Relaxed crystal structures

ZnS (P63mc), relaxed in r2SCAN+rVV10:
{"group": "P6_3mc", "cell": {"a": 3.794, "c": 12.422}, "sites": [["Zn", "2a", 0, 0, 0], ["Zn", "2b", "1/3", "2/3", 0.2499], ["S", "2a", 0, 0, 0.1871], ["S", "2b", "1/3", "2/3", 0.4374]]}

Ba2ZnS3 (Pnma), relaxed in r2SCAN+rVV10:
{"group": "Pnma", "cell": {"a": 8.78, "b": 4.243, "c": 16.985}, "sites": [["Ba", "4c", 0.0808, 0.25, 0.2124], ["Ba", "4c", 0.2481, 0.25, 0.9553], ["Zn", "4c", 0.1357, 0.25, 0.6347], ["S", "4c", -0.0089, 0.25, 0.398], ["S", "4c", 0.1813, 0.25, 0.771], ["S", "4c", 0.3714, 0.25, 0.5714]]}
